Relaxed structures: R-3m CdCl2(0001) on P-3m1 Pd3P2S8(0001)

3 cells of CdCl2(0001) on 1 of Pd3P2S8(0001), with [1-100] along [11-20]; the film is strained by +3.2% and +3.2% in the plane and −3.1% along its normal. The learned potential PET-MAD placed the film on the substrate, for up to three pairs of terminations. DFT then relaxed up to 6 Å on each side of the interface, with the rest of the substrate held and the rest of the film rigid, and the same atoms of each slab alone.

The interface (12 Cd, 24 Cl, 6 P, 9 Pd and 24 S atoms), relaxed in r2SCAN+rVV10:
75
Lattice="6.8632 0 0 -3.4316 5.9437 0 0 0 60.48" pbc="T T F"
S 3.428 1.979 7.378
P 3.432 1.985 9.275
S 1.843 1.07 10.343
S 5.018 1.069 10.345
S 3.434 3.817 10.343
Pd 3.429 0 11.698
Pd -1.714 2.975 11.701
Pd 1.711 2.977 11.697
S 1.585 4.881 13.05
S 0.001 2.13 13.05
S -1.588 4.881 13.054
P 0 3.963 14.113
S 3.432 1.981 14.637
S 0 3.963 16.019
P 3.432 1.981 16.542
S 1.845 1.066 17.597
S 5.018 1.066 17.597
S 3.432 3.813 17.597
Pd 3.432 0 18.958
Pd -1.716 2.972 18.958
Pd 1.716 2.972 18.958
S 0 2.131 20.32
S -1.586 4.878 20.32
S 1.586 4.878 20.32
P 0 3.963 21.374
S 3.432 1.981 21.897
S 0 3.963 23.279
P 3.432 1.981 23.803
S 1.841 1.064 24.858
S 5.018 1.061 24.86
S 3.428 3.815 24.86
Pd -1.716 2.972 26.216
Pd 1.708 2.973 26.217
Pd -0.004 5.938 26.217
S -0.005 2.13 27.578
S -1.59 4.875 27.577
S 1.577 4.874 27.583
P -0.01 3.958 28.653
S -0.018 3.955 30.546
Cl 1.005 1.931 33.406
Cl 4.428 3.921 33.4
Cl 1.006 5.913 33.408
Cd 5.576 1.941 34.777
Cd 2.147 3.921 34.772
Cd -1.287 5.902 34.777
Cl 3.289 1.942 36.144
Cl -0.143 3.921 36.137
Cl 3.289 5.901 36.144
Cl 5.569 1.941 39.031
Cl 2.137 3.922 39.031
Cl -1.294 5.904 39.031
Cd 3.281 1.942 40.408
Cd -0.15 3.923 40.408
Cd 3.281 5.905 40.408
Cl 0.994 1.943 41.785
Cl 4.425 3.924 41.785
Cl 0.994 5.906 41.785
Cl 3.281 1.941 44.645
Cl -0.151 3.922 44.645
Cl 3.281 5.904 44.645
Cd 0.994 1.942 46.022
Cd 4.425 3.923 46.022
Cd 0.994 5.905 46.022
Cl 5.569 1.943 47.399
Cl 2.138 3.924 47.399
Cl -1.294 5.906 47.399
Cl 0.992 1.944 50.323
Cl 4.423 3.925 50.323
Cl 0.992 5.906 50.323
Cd 5.568 1.945 51.696
Cd 2.136 3.926 51.696
Cd -1.295 5.907 51.696
Cl 3.279 1.945 53.077
Cl -0.153 3.926 53.077
Cl 3.279 5.907 53.077

The strained slab of R-3m CdCl2(0001) alone (12 Cd and 24 Cl atoms), relaxed in r2SCAN+rVV10:
36
Lattice="6.8632 0 0 -3.4316 5.9437 0 0 0 33.6" pbc="T T F"
Cl 0.979 1.941 6.94
Cl 4.41 3.922 6.94
Cl 0.979 5.903 6.94
Cd 5.556 1.942 8.32
Cd 2.125 3.923 8.32
Cd -1.307 5.904 8.32
Cl 3.269 1.942 9.692
Cl -0.162 3.923 9.692
Cl 3.269 5.905 9.692
Cl 5.558 1.941 12.615
Cl 2.126 3.923 12.615
Cl -1.306 5.904 12.615
Cd 3.27 1.942 13.992
Cd -0.161 3.924 13.992
Cd 3.27 5.905 13.992
Cl 0.983 1.943 15.369
Cl 4.414 3.925 15.369
Cl 0.983 5.906 15.369
Cl 3.27 1.941 18.228
Cl -0.162 3.923 18.228
Cl 3.27 5.904 18.228
Cd 0.983 1.942 19.605
Cd 4.414 3.924 19.605
Cd 0.983 5.905 19.605
Cl 5.558 1.943 20.982
Cl 2.127 3.925 20.982
Cl -1.305 5.906 20.982
Cl 0.981 1.944 23.907
Cl 4.412 3.925 23.907
Cl 0.981 5.906 23.907
Cd 5.557 1.945 25.28
Cd 2.125 3.926 25.28
Cd -1.306 5.908 25.28
Cl 3.268 1.945 26.66
Cl -0.164 3.926 26.66
Cl 3.268 5.908 26.66
